Relaxed crystal structures

Y2Bi4Se9 (P-3m1), relaxed in r2SCAN+rVV10:
{"group": "P-3m1", "cell": {"a": 4.136, "c": 29.267}, "sites": [["Se", "1a", 0, 0, 0], ["Y", "2d", "1/3", "2/3", 0.0636], ["Se", "2d", "2/3", "1/3", 0.1099], ["Se", "2c", 0, 0, 0.2135], ["Bi", "2d", "1/3", "2/3", 0.2666], ["Se", "2d", "2/3", "1/3", 0.3328], ["Bi", "2c", 0, 0, 0.399], ["Se", "2d", "1/3", "2/3", 0.4522]]}

YBiSe3 (R3m), relaxed in r2SCAN+rVV10:
{"group": "R3m", "cell": {"a": 4.126, "c": 29.047}, "sites": [["Se", "3a", 0, 0, 0], ["Y", "3a", 0, 0, 0.3952], ["Se", "3a", 0, 0, 0.7767], ["Bi", "3a", 0, 0, 0.5962], ["Se", "3a", 0, 0, 0.2104]]}

Y2Bi4Se9 (C2/m), relaxed in r2SCAN+rVV10:
{"group": "C2/m", "cell": {"a": 7.158, "b": 12.458, "c": 10.043, "beta": 103.56}, "sites": [["Se", "2a", 0, 0, 0], ["Se", "4g", 0, 0.3426, 0], ["Y", "4i", 0.3912, 0, 0.1796], ["Bi", "8j", 0.3998, 0.3337, 0.204], ["Se", "4i", 0.7741, 0, 0.3491], ["Se", "8j", 0.2856, 0.163, 0.349]]}

YBi3Se3S3 (C2/m), relaxed in r2SCAN+rVV10:
{"group": "C2/m", "cell": {"a": 7.023, "b": 12.165, "c": 13.203, "beta": 100.32}, "sites": [["Y", "4g", 0, 0.3335, 0], ["S", "4i", 0.6841, 0, 0.12], ["S", "8j", 0.2189, 0.1784, 0.1203], ["Bi", "4i", 0.4173, 0, 0.2649], ["Bi", "8j", 0.4247, 0.3358, 0.2648], ["Se", "4i", 0.1333, 0, 0.3935], ["Se", "8j", 0.1291, 0.3331, 0.3843]]}

YBiSe3 (P21/m), relaxed in r2SCAN+rVV10:
{"group": "P2_1/m", "cell": {"a": 7.254, "b": 4.109, "c": 10.038, "beta": 104.38}, "sites": [["Y", "2e", 0.1391, 0.25, 0.185], ["Bi", "2e", 0.6549, 0.75, 0.2054], ["Se", "2e", 0.7669, 0.25, 0.994], ["Se", "2e", 0.5281, 0.25, 0.3491], ["Se", "2e", 0.0316, 0.75, 0.3425]]}

Y3Bi5Se5S7 (Pm), relaxed in r2SCAN+rVV10:
{"group": "Pm", "cell": {"a": 11.334, "b": 3.961, "c": 11.105, "beta": 88.96}, "sites": [["Bi", "1a", 0.512, 0, 0.175], ["Bi", "1b", 0.9657, 0.5, 0.6744], ["Y", "1b", 0.5149, 0.5, 0.8151], ["Bi", "1a", -0.0084, 0, 0.3097], ["Y", "1b", 0.6784, 0.5, 0.4676], ["Y", "1a", 0.8087, 0, 0.9834], ["Bi", "1a", 0.3328, 0, 0.5334], ["Bi", "1b", 0.1678, 0.5, 0.0075], ["S", "1b", 0.6334, 0.5, 0.0386], ["S", "1a", 0.8484, 0, 0.5341], ["S", "1a", 0.4029, 0, 0.9285], ["Se", "1b", 0.1101, 0.5, 0.4334], ["S", "1a", 0.7152, 0, 0.2926], ["S", "1b", 0.7654, 0.5, 0.8046], ["Se", "1b", 0.282, 0.5, 0.6991], ["Se", "1a", 0.2129, 0, 0.1773], ["Se", "1b", 0.451, 0.5, 0.355], ["Se", "1a", 0.0316, 0, 0.846], ["S", "1a", 0.5523, 0, 0.6169], ["S", "1b", 0.9462, 0.5, 0.099]]}

Y3Bi5Se12 (Pm), relaxed in r2SCAN+rVV10:
{"group": "Pm", "cell": {"a": 7.232, "b": 4.117, "c": 20.098, "beta": 104.24}, "sites": [["Y", "1a", 0.139, 0, 0.0925], ["Y", "1b", 0.861, 0.5, 0.9078], ["Bi", "1b", 0.654, 0.5, 0.1025], ["Bi", "1a", 0.3453, 0, 0.8973], ["Se", "1a", 0.767, 0, 0.9976], ["Se", "1b", 0.2334, 0.5, 0.0036], ["Se", "1a", 0.5281, 0, 0.1746], ["Se", "1b", 0.4722, 0.5, 0.8258], ["Se", "1b", 0.032, 0.5, 0.1716], ["Se", "1a", 0.968, 0, 0.8293], ["Y", "1a", 0.1413, 0, 0.5942], ["Bi", "1b", 0.6566, 0.5, 0.6037], ["Bi", "1b", 0.8544, 0.5, 0.4035], ["Bi", "1a", 0.3485, 0, 0.3999], ["Se", "1a", 0.7614, 0, 0.5014], ["Se", "1b", 0.2396, 0.5, 0.504], ["Se", "1a", 0.5273, 0, 0.6761], ["Se", "1b", 0.0356, 0.5, 0.6725], ["Se", "1b", 0.4617, 0.5, 0.3226], ["Se", "1a", 0.9682, 0, 0.3229]]}

Y3Bi5Se12 (Pm), relaxed in r2SCAN:
{"group": "Pm", "cell": {"a": 7.274, "b": 4.139, "c": 20.676, "beta": 103.9}, "sites": [["Y", "1a", 0.139, 0, 0.0925], ["Y", "1b", 0.8651, 0.5, 0.9126], ["Bi", "1b", 0.6548, 0.5, 0.1024], ["Bi", "1a", 0.3489, 0, 0.9023], ["Se", "1a", 0.7704, 0, 0.9998], ["Se", "1b", 0.2339, 0.5, 0.006], ["Se", "1a", 0.5271, 0, 0.1717], ["Se", "1b", 0.4772, 0.5, 0.8334], ["Se", "1b", 0.0298, 0.5, 0.169], ["Se", "1a", 0.9743, 0, 0.8365], ["Y", "1a", 0.1417, 0, 0.5944], ["Bi", "1b", 0.6574, 0.5, 0.6037], ["Bi", "1b", 0.8595, 0.5, 0.4089], ["Bi", "1a", 0.3523, 0, 0.4047], ["Se", "1a", 0.7653, 0, 0.5037], ["Se", "1b", 0.2403, 0.5, 0.5065], ["Se", "1a", 0.5267, 0, 0.6733], ["Se", "1b", 0.0336, 0.5, 0.6702], ["Se", "1b", 0.4672, 0.5, 0.3303], ["Se", "1a", 0.975, 0, 0.3305]]}

BiPtSe (P-3m1), relaxed in r2SCAN+rVV10:
{"group": "P-3m1", "cell": {"a": 3.918, "c": 11.627}, "sites": [["Bi", "2c", 0, 0, 0.1447], ["Pt", "2d", "1/3", "2/3", 0.2756], ["Se", "2d", "2/3", "1/3", 0.3772]]}

BiIrSe (P-3m1), relaxed in r2SCAN+rVV10:
{"group": "P-3m1", "cell": {"a": 3.546, "c": 13.725}, "sites": [["Bi", "2c", 0, 0, 0.1469], ["Ir", "2d", "1/3", "2/3", 0.2984], ["Se", "2d", "2/3", "1/3", 0.3882]]}
